Relaxed structures from a DFT study of one He atom in amorphous SiO2 of ordinary density, built by bond switching

They can include metastable forms, forms that only their symmetry keeps from distorting, and reference structures, such as a clean host or a free molecule. Many lattices were held, and may come from another functional. Learned potentials proposed many of the starting structures, and made any amorphous part.

A cell of the film with one added He (1 He, 72 O and 36 Si atoms), relaxed in r2SCAN+rVV10:
109
Lattice="11.4736 -0.0579 0.1384 -0.0578 11.8644 0.1829 0.1383 0.1832 11.6445" pbc="T T T"
O 4.29 7.286 0.304
O 5.998 10.326 0.281
O 9.35 9.673 0.509
Si 4.948 3.138 0.726
O 6.53 2.851 0.793
O 9.522 4.344 0.758
Si 0.623 1.043 0.889
O 11.348 2.407 0.936
O 10.997 11.632 0.981
O 8.828 1.807 1.063
O 4.764 4.612 1.38
Si 9.931 2.943 1.474
O 4.127 2.03 1.589
O 2.141 8.282 1.585
Si 3.696 7.859 1.678
Si 10.223 10.388 1.657
Si 5.704 10.207 1.861
O 4.498 9.184 2.115
O 11.268 9.294 2.217
O 1.285 0.817 2.327
O 5.367 11.679 2.395
Si 1.195 8.93 2.733
O 6.955 9.631 2.69
Si 4.626 1.068 2.803
Si 4.859 5.403 2.802
O 3.854 6.662 2.764
O 9.243 10.872 2.867
O 10.125 3.201 3.043
O 6.346 5.996 3.183
O 1.919 10.242 3.349
O 3.41 0.54 3.726
O 5.643 1.932 3.702
O 8.911 5.422 3.719
Si 8.157 9.971 3.686
Si 1.865 11.818 3.708
O 1.001 7.796 3.861
O 4.468 4.335 3.975
Si 10.105 4.396 4.115
O 8.891 8.585 4.137
O 11.467 5.277 4.193
Si 7.414 5.48 4.298
Si 5.512 3.258 4.61
O 6.962 3.965 4.668
O 1.041 0.165 4.857
Si 0.404 6.685 4.852
O 7.633 10.645 5.087
O 10.819 9.915 5.276
O 9.852 3.652 5.519
Si 9.804 8.654 5.484
O 9.999 0.539 5.657
O 7.472 6.299 5.711
O 10.56 7.26 5.72
He 2.035 2.961 5.893
O 1.438 6.335 6.025
Si 11.189 11.348 5.953
O 5.055 2.795 6.082
O 7.441 1.755 6.35
Si 8.85 1.013 6.724
O 8.845 9.006 6.745
Si 7.76 10.205 6.672
O 5.341 0.283 6.824
Si 5.933 1.772 6.975
Si 9.795 3.64 7.123
Si 7.482 5.771 7.251
O 3.657 6.32 7.327
O 6.352 9.776 7.332
O 0.118 11.068 7.335
Si 2.078 6.648 7.462
O 8.308 11.469 7.548
O 8.606 4.646 7.561
O 6.024 5.15 7.554
O 9.551 2.124 7.671
O 11.241 4.079 7.666
O 3.794 10.19 7.735
O 1.979 8.219 7.838
Si 5.255 10.829 7.929
Si 4.608 5.425 8.261
O 7.726 6.99 8.268
O 5.76 2.212 8.541
O 3.87 4.025 8.501
O 1.385 5.787 8.659
Si 2.836 9.302 8.682
Si 0.414 11.109 8.915
Si 0.39 4.542 8.962
O 0.674 0.805 9.09
O 3.219 1.641 9.202
Si 4.41 2.733 9.294
O 1.746 10.288 9.352
O 5.606 11.227 9.469
O 1.182 3.312 9.655
O 4.799 6.139 9.698
O 3.852 8.608 9.735
Si 1.72 1.788 9.815
Si 7.864 7.285 9.847
O 10.652 10.409 9.843
O 10.595 4.926 10.009
O 9.112 8.273 10.091
O 8.057 10.637 10.114
Si 4.894 7.576 10.422
O 6.474 7.975 10.355
O 8.459 3.281 10.476
Si 9.352 9.799 10.546
O 8.189 5.904 10.637
Si 6.713 11.314 10.651
O 4.651 3.186 10.825
Si 9.228 4.687 10.84
O 7.16 0.965 10.909
O 1.858 1.303 11.357
Si 7.809 2.27 11.592

A cell of the film with one added He (1 He, 72 O and 36 Si atoms), relaxed in r2SCAN+rVV10:
109
Lattice="11.4736 -0.0579 0.1384 -0.0578 11.8644 0.1829 0.1383 0.1832 11.6445" pbc="T T T"
O 4.287 7.285 0.303
O 6 10.328 0.283
O 9.351 9.677 0.509
Si 4.946 3.14 0.723
O 6.529 2.857 0.784
O 9.522 4.349 0.75
Si 0.623 1.048 0.889
O 11.347 2.411 0.931
O 10.997 11.636 0.984
O 8.826 1.813 1.062
O 4.76 4.612 1.38
Si 9.93 2.949 1.469
O 4.13 2.029 1.587
O 2.139 8.287 1.585
Si 3.693 7.86 1.676
Si 10.222 10.391 1.658
Si 5.704 10.207 1.862
O 4.496 9.185 2.111
O 11.266 9.298 2.219
O 1.284 0.826 2.327
O 5.368 11.678 2.399
Si 1.195 8.936 2.734
O 6.953 9.628 2.693
Si 4.628 1.07 2.803
Si 4.855 5.405 2.801
O 3.849 6.662 2.762
O 9.239 10.873 2.867
O 10.125 3.211 3.037
O 6.343 6 3.181
O 1.918 10.25 3.347
O 3.41 0.546 3.726
O 5.645 1.937 3.7
O 8.908 5.428 3.718
Si 8.155 9.972 3.687
Si 1.865 11.826 3.708
O 1.005 7.804 3.864
O 4.467 4.338 3.975
Si 10.104 4.403 4.112
O 8.891 8.587 4.139
O 11.465 5.286 4.19
Si 7.41 5.485 4.297
Si 5.511 3.26 4.609
O 6.96 3.969 4.669
O 1.041 0.173 4.857
Si 0.406 6.691 4.851
O 7.631 10.646 5.089
He 4.521 8.433 5.187
O 10.821 9.92 5.275
O 9.853 3.655 5.513
Si 9.806 8.659 5.484
O 9.997 0.543 5.655
O 7.467 6.305 5.709
O 10.563 7.266 5.722
O 1.441 6.336 6.022
Si 11.189 11.354 5.952
O 5.052 2.796 6.08
O 7.439 1.76 6.35
Si 8.848 1.018 6.723
O 8.849 9.012 6.747
Si 7.761 10.208 6.675
O 5.341 0.284 6.824
Si 5.931 1.774 6.974
Si 9.798 3.645 7.117
Si 7.482 5.776 7.249
O 3.66 6.322 7.324
O 6.355 9.778 7.338
O 0.118 11.074 7.334
Si 2.08 6.649 7.459
O 8.308 11.474 7.548
O 8.612 4.655 7.555
O 6.027 5.15 7.556
O 9.55 2.131 7.667
O 11.247 4.079 7.659
O 3.795 10.19 7.736
O 1.98 8.22 7.836
Si 5.255 10.831 7.93
Si 4.609 5.426 8.259
O 7.724 6.995 8.264
O 5.757 2.213 8.54
O 3.868 4.027 8.499
O 1.388 5.787 8.655
Si 2.835 9.304 8.681
Si 0.413 11.111 8.914
Si 0.391 4.543 8.956
O 0.669 0.807 9.095
O 3.216 1.642 9.2
Si 4.407 2.735 9.293
O 1.746 10.291 9.349
O 5.604 11.23 9.47
O 1.181 3.314 9.654
O 4.797 6.14 9.697
O 3.849 8.61 9.737
Si 1.718 1.79 9.816
Si 7.861 7.287 9.845
O 10.651 10.406 9.839
O 10.594 4.928 10
O 9.109 8.273 10.094
O 8.056 10.637 10.113
Si 4.892 7.577 10.421
O 6.471 7.976 10.355
O 8.461 3.28 10.47
Si 9.351 9.8 10.546
O 8.186 5.903 10.63
Si 6.713 11.316 10.652
O 4.644 3.187 10.824
Si 9.227 4.688 10.832
O 7.16 0.967 10.908
O 1.859 1.307 11.358
Si 7.809 2.273 11.588

A cell of the film with one added He (1 He, 72 O and 36 Si atoms), relaxed in r2SCAN+rVV10:
109
Lattice="11.4736 -0.0579 0.1384 -0.0578 11.8644 0.1829 0.1383 0.1832 11.6445" pbc="T T T"
O 4.294 7.283 0.309
O 5.999 10.323 0.283
O 9.352 9.672 0.51
Si 4.946 3.136 0.725
O 6.529 2.852 0.79
O 9.526 4.344 0.752
Si 0.625 1.042 0.89
O 11.348 2.405 0.932
O 11.001 11.629 0.982
O 8.827 1.809 1.064
O 4.76 4.609 1.381
Si 9.932 2.945 1.47
O 4.128 2.026 1.589
O 2.147 8.285 1.59
Si 3.7 7.857 1.683
Si 10.226 10.385 1.657
Si 5.708 10.204 1.863
O 4.503 9.18 2.12
O 11.27 9.291 2.216
O 1.284 0.821 2.329
O 5.37 11.676 2.398
Si 1.198 8.931 2.736
O 6.96 9.629 2.692
Si 4.628 1.066 2.804
Si 4.858 5.4 2.803
O 3.854 6.659 2.768
O 9.247 10.87 2.868
O 10.128 3.205 3.038
O 6.346 5.992 3.182
O 1.917 10.245 3.351
O 3.412 0.54 3.727
O 5.646 1.931 3.701
O 8.91 5.421 3.719
Si 8.162 9.97 3.688
Si 1.866 11.821 3.711
O 1.004 7.798 3.864
O 4.468 4.333 3.977
Si 10.106 4.397 4.113
O 8.896 8.584 4.139
O 11.467 5.279 4.193
Si 7.412 5.478 4.298
Si 5.512 3.255 4.611
O 6.962 3.962 4.671
O 1.043 0.17 4.861
Si 0.407 6.685 4.853
O 7.636 10.644 5.089
O 10.823 9.916 5.278
O 9.853 3.649 5.515
Si 9.809 8.654 5.486
O 9.999 0.538 5.658
O 7.468 6.298 5.71
O 10.565 7.261 5.723
O 1.443 6.333 6.024
Si 11.191 11.35 5.954
O 5.053 2.79 6.082
O 7.439 1.753 6.351
Si 8.849 1.013 6.725
O 8.85 9.007 6.748
Si 7.763 10.204 6.674
O 5.34 0.279 6.826
Si 5.931 1.768 6.976
Si 9.798 3.639 7.119
Si 7.483 5.77 7.251
O 3.662 6.32 7.328
O 6.356 9.774 7.334
O 0.12 11.071 7.337
Si 2.081 6.645 7.461
O 8.309 11.468 7.55
O 8.612 4.648 7.558
O 6.028 5.146 7.56
O 9.55 2.125 7.67
O 11.248 4.072 7.66
O 3.797 10.181 7.737
O 1.978 8.215 7.842
Si 5.256 10.824 7.93
Si 4.61 5.423 8.263
O 7.726 6.99 8.265
O 5.759 2.208 8.541
O 3.87 4.023 8.501
O 1.389 5.781 8.655
Si 2.836 9.299 8.685
Si 0.415 11.108 8.917
Si 0.392 4.537 8.957
O 0.671 0.803 9.098
O 3.218 1.638 9.202
Si 4.409 2.731 9.294
O 1.748 10.289 9.352
O 5.607 11.224 9.47
O 1.183 3.309 9.656
O 4.797 6.136 9.702
O 3.848 8.604 9.743
Si 1.721 1.786 9.818
Si 7.863 7.283 9.846
O 10.653 10.403 9.841
O 10.593 4.92 9.999
O 9.109 8.272 10.092
O 8.059 10.637 10.116
Si 4.893 7.572 10.425
O 6.471 7.973 10.354
O 8.459 3.278 10.474
Si 9.353 9.797 10.547
O 8.188 5.901 10.633
Si 6.713 11.312 10.653
O 4.647 3.183 10.825
Si 9.228 4.684 10.834
O 7.159 0.963 10.911
He 0.395 7.628 10.998
O 1.862 1.303 11.36
Si 7.808 2.27 11.591

A cell of the film with one added He (1 He, 72 O and 36 Si atoms), relaxed in r2SCAN+rVV10:
109
Lattice="11.4736 -0.0579 0.1384 -0.0578 11.8644 0.1829 0.1383 0.1832 11.6445" pbc="T T T"
O 4.286 7.283 0.299
O 5.995 10.328 0.277
O 9.353 9.67 0.507
Si 4.946 3.139 0.718
O 9.523 4.345 0.749
O 6.529 2.853 0.781
Si 0.622 1.043 0.884
O 11.348 2.408 0.931
O 10.992 11.636 0.971
O 8.827 1.81 1.058
O 4.762 4.612 1.374
Si 9.931 2.946 1.467
O 4.127 2.03 1.582
O 2.141 8.286 1.582
Si 3.695 7.857 1.673
Si 10.223 10.391 1.652
Si 5.703 10.207 1.857
O 4.5 9.179 2.11
O 11.273 9.305 2.216
O 1.28 0.812 2.322
O 5.36 11.677 2.393
Si 1.199 8.935 2.732
O 6.955 9.634 2.686
Si 4.625 1.07 2.798
Si 4.857 5.403 2.796
O 3.85 6.66 2.759
O 9.242 10.875 2.862
O 10.125 3.206 3.035
O 6.344 5.997 3.178
O 1.926 10.244 3.351
O 3.408 0.551 3.724
O 5.646 1.934 3.694
O 8.909 5.424 3.714
Si 8.158 9.973 3.682
Si 1.866 11.821 3.707
O 1.001 7.8 3.857
O 4.468 4.335 3.97
Si 10.104 4.399 4.109
O 8.892 8.587 4.132
O 11.465 5.281 4.186
Si 7.411 5.482 4.293
Si 5.511 3.257 4.604
O 6.961 3.966 4.665
Si 0.404 6.687 4.846
O 1.042 0.167 4.856
O 7.633 10.647 5.084
He 1.875 3.121 5.275
O 10.82 9.917 5.273
O 9.853 3.653 5.511
Si 9.805 8.656 5.479
O 9.998 0.54 5.654
O 7.468 6.302 5.705
O 10.561 7.262 5.715
Si 11.19 11.351 5.949
O 1.439 6.335 6.017
O 5.051 2.793 6.074
O 7.439 1.756 6.346
Si 8.848 1.015 6.72
O 8.846 9.007 6.742
Si 7.761 10.206 6.669
O 5.339 0.282 6.818
Si 5.93 1.771 6.969
Si 9.797 3.642 7.115
Si 7.482 5.773 7.245
O 3.66 6.32 7.317
O 6.353 9.776 7.329
O 0.118 11.071 7.332
Si 2.08 6.647 7.454
O 8.308 11.47 7.545
O 8.611 4.651 7.553
O 6.026 5.147 7.551
O 9.55 2.127 7.665
O 11.246 4.076 7.657
O 3.795 10.187 7.73
O 1.98 8.217 7.833
Si 5.255 10.828 7.923
Si 4.608 5.424 8.253
O 7.722 6.992 8.262
O 5.757 2.211 8.534
O 3.868 4.025 8.493
O 1.389 5.785 8.65
Si 2.835 9.302 8.677
Si 0.413 11.109 8.912
Si 0.391 4.541 8.954
O 0.669 0.804 9.093
O 3.216 1.64 9.197
Si 4.407 2.734 9.288
O 1.746 10.289 9.346
O 5.607 11.228 9.463
O 1.181 3.312 9.651
O 4.796 6.139 9.691
O 3.85 8.608 9.733
Si 1.718 1.788 9.813
Si 7.861 7.284 9.842
O 10.652 10.403 9.837
O 10.595 4.926 9.998
O 9.109 8.27 10.089
O 8.057 10.634 10.112
Si 4.891 7.574 10.417
O 6.471 7.974 10.352
O 8.462 3.279 10.467
Si 9.352 9.796 10.544
O 8.186 5.901 10.628
Si 6.713 11.314 10.646
O 4.646 3.187 10.818
Si 9.228 4.686 10.831
O 7.162 0.965 10.902
O 1.86 1.305 11.355
Si 7.809 2.271 11.584

A cell of the film with one added He (1 He, 72 O and 36 Si atoms), relaxed in r2SCAN+rVV10:
109
Lattice="11.4736 -0.0579 0.1384 -0.0578 11.8644 0.1829 0.1383 0.1832 11.6445" pbc="T T T"
O 4.3 7.305 0.299
O 6.006 10.346 0.276
O 9.362 9.696 0.503
Si 4.956 3.158 0.715
O 9.53 4.366 0.749
O 6.539 2.877 0.775
Si 0.634 1.067 0.883
O 11.355 2.429 0.926
O 11.01 11.654 0.974
O 8.835 1.83 1.059
O 4.768 4.63 1.373
Si 9.939 2.966 1.466
O 4.141 2.046 1.58
O 2.153 8.306 1.58
Si 10.235 10.411 1.65
Si 3.707 7.878 1.674
Si 5.716 10.225 1.856
O 4.511 9.2 2.112
O 11.279 9.317 2.211
O 1.293 0.844 2.322
O 5.378 11.696 2.394
Si 1.207 8.955 2.728
O 6.97 9.651 2.683
Si 4.639 1.088 2.797
Si 4.866 5.421 2.795
O 3.861 6.679 2.759
O 9.255 10.896 2.86
O 10.136 3.226 3.034
O 6.354 6.015 3.174
O 1.928 10.268 3.342
O 3.421 0.566 3.72
O 5.658 1.954 3.693
O 8.92 5.445 3.71
Si 8.17 9.994 3.679
Si 1.876 11.845 3.703
O 1.013 7.821 3.855
O 4.479 4.354 3.969
Si 10.115 4.421 4.107
O 8.905 8.609 4.131
O 11.477 5.302 4.186
Si 7.422 5.502 4.289
Si 5.524 3.277 4.603
O 6.974 3.986 4.662
Si 0.415 6.709 4.845
O 1.054 0.192 4.853
O 7.644 10.667 5.081
O 10.834 9.939 5.272
O 9.862 3.675 5.509
Si 9.818 8.678 5.478
O 10.009 0.562 5.65
He 2.078 3.318 5.664
O 7.478 6.322 5.702
O 10.572 7.284 5.714
Si 11.202 11.374 5.947
O 1.449 6.358 6.018
O 5.065 2.814 6.073
O 7.45 1.778 6.344
Si 8.86 1.037 6.717
O 8.858 9.03 6.739
Si 7.772 10.228 6.666
O 5.351 0.303 6.817
Si 5.942 1.792 6.968
Si 9.806 3.664 7.113
Si 7.491 5.795 7.243
O 3.669 6.345 7.319
O 6.365 9.798 7.326
O 0.13 11.096 7.33
O 6.035 5.172 7.549
Si 2.088 6.671 7.454
O 8.319 11.493 7.542
O 8.617 4.671 7.551
O 9.562 2.149 7.662
O 11.252 4.102 7.657
O 3.806 10.207 7.729
O 1.988 8.241 7.834
Si 5.266 10.849 7.922
Si 4.618 5.447 8.253
O 7.736 7.014 8.258
O 5.767 2.232 8.534
O 3.878 4.046 8.491
O 1.397 5.808 8.65
Si 2.845 9.324 8.677
Si 0.423 11.131 8.91
Si 0.4 4.564 8.953
O 0.677 0.826 9.094
O 3.224 1.662 9.191
Si 4.416 2.754 9.285
O 1.758 10.313 9.345
O 5.616 11.248 9.462
O 1.19 3.334 9.648
O 4.805 6.158 9.693
O 3.859 8.629 9.733
Si 1.728 1.811 9.81
Si 7.872 7.304 9.84
O 10.661 10.423 9.832
O 10.604 4.949 10
O 9.12 8.29 10.089
O 8.066 10.653 10.107
O 6.481 7.994 10.348
Si 4.902 7.595 10.416
O 8.475 3.297 10.466
Si 9.362 9.817 10.54
O 8.194 5.921 10.626
Si 6.723 11.333 10.645
O 4.652 3.206 10.816
Si 9.237 4.707 10.83
O 7.172 0.983 10.902
O 1.871 1.33 11.353
Si 7.82 2.291 11.582

A cell of the film with one added He (1 He, 72 O and 36 Si atoms), relaxed in r2SCAN+rVV10:
109
Lattice="11.4736 -0.0579 0.1384 -0.0578 11.8644 0.1829 0.1383 0.1832 11.6445" pbc="T T T"
O 4.274 7.256 0.304
O 5.984 10.3 0.284
O 9.334 9.654 0.509
Si 4.933 3.11 0.721
O 9.509 4.321 0.748
O 6.517 2.833 0.78
Si 0.61 1.022 0.89
O 11.333 2.384 0.931
O 10.985 11.609 0.984
O 8.812 1.786 1.062
O 4.743 4.58 1.38
Si 9.916 2.923 1.468
O 4.12 1.994 1.583
O 2.127 8.262 1.583
Si 3.679 7.83 1.677
Si 10.208 10.366 1.657
Si 5.692 10.175 1.863
O 4.486 9.152 2.115
O 11.253 9.271 2.215
O 1.27 0.802 2.329
O 5.356 11.645 2.405
Si 1.181 8.91 2.731
O 6.944 9.598 2.691
Si 4.616 1.039 2.803
Si 4.836 5.374 2.8
O 3.829 6.63 2.761
O 9.228 10.847 2.868
O 10.11 3.185 3.035
O 6.323 5.97 3.182
O 1.902 10.224 3.345
O 3.397 0.519 3.726
O 5.632 1.909 3.698
O 8.889 5.4 3.715
Si 8.144 9.944 3.688
Si 1.851 11.8 3.708
O 0.989 7.777 3.86
O 4.448 4.308 3.976
Si 10.088 4.378 4.109
O 8.882 8.56 4.139
O 11.448 5.26 4.187
Si 7.392 5.457 4.296
Si 5.494 3.231 4.609
O 6.942 3.942 4.671
Si 0.392 6.663 4.849
O 1.029 0.147 4.859
He 4.727 8.39 5.131
O 7.618 10.617 5.089
O 10.809 9.894 5.275
O 9.837 3.63 5.511
Si 9.796 8.633 5.486
O 9.983 0.517 5.653
O 7.45 6.278 5.709
O 10.552 7.24 5.723
O 1.43 6.307 6.017
Si 11.176 11.329 5.951
O 5.035 2.765 6.079
O 7.424 1.731 6.347
Si 8.835 0.992 6.72
O 8.838 8.986 6.748
Si 7.75 10.181 6.675
O 5.327 0.255 6.824
Si 5.916 1.745 6.973
Si 9.785 3.619 7.115
Si 7.468 5.749 7.249
O 3.649 6.291 7.32
O 6.345 9.752 7.34
O 0.102 11.051 7.334
Si 2.069 6.619 7.454
O 8.297 11.448 7.547
O 8.601 4.63 7.555
O 6.016 5.12 7.56
O 9.536 2.105 7.665
O 11.235 4.05 7.655
O 3.784 10.158 7.734
O 1.969 8.189 7.832
Si 5.242 10.802 7.931
Si 4.596 5.396 8.258
O 7.71 6.97 8.263
O 5.744 2.183 8.539
O 3.855 3.997 8.497
O 1.377 5.757 8.651
Si 2.822 9.273 8.679
Si 0.398 11.083 8.914
Si 0.379 4.514 8.953
O 0.655 0.777 9.1
O 3.201 1.612 9.199
Si 4.393 2.705 9.291
O 1.73 10.26 9.345
O 5.589 11.203 9.471
O 1.167 3.285 9.652
O 4.779 6.11 9.697
O 3.833 8.58 9.737
Si 1.705 1.762 9.816
Si 7.847 7.258 9.845
O 10.636 10.376 9.838
O 10.581 4.899 9.996
O 9.094 8.244 10.098
O 8.04 10.608 10.111
Si 4.876 7.546 10.421
O 6.455 7.946 10.354
O 8.45 3.251 10.467
Si 9.336 9.772 10.546
O 8.171 5.873 10.626
Si 6.697 11.287 10.652
O 4.63 3.158 10.822
Si 9.215 4.659 10.829
O 7.147 0.937 10.909
O 1.847 1.281 11.359
Si 7.796 2.246 11.586
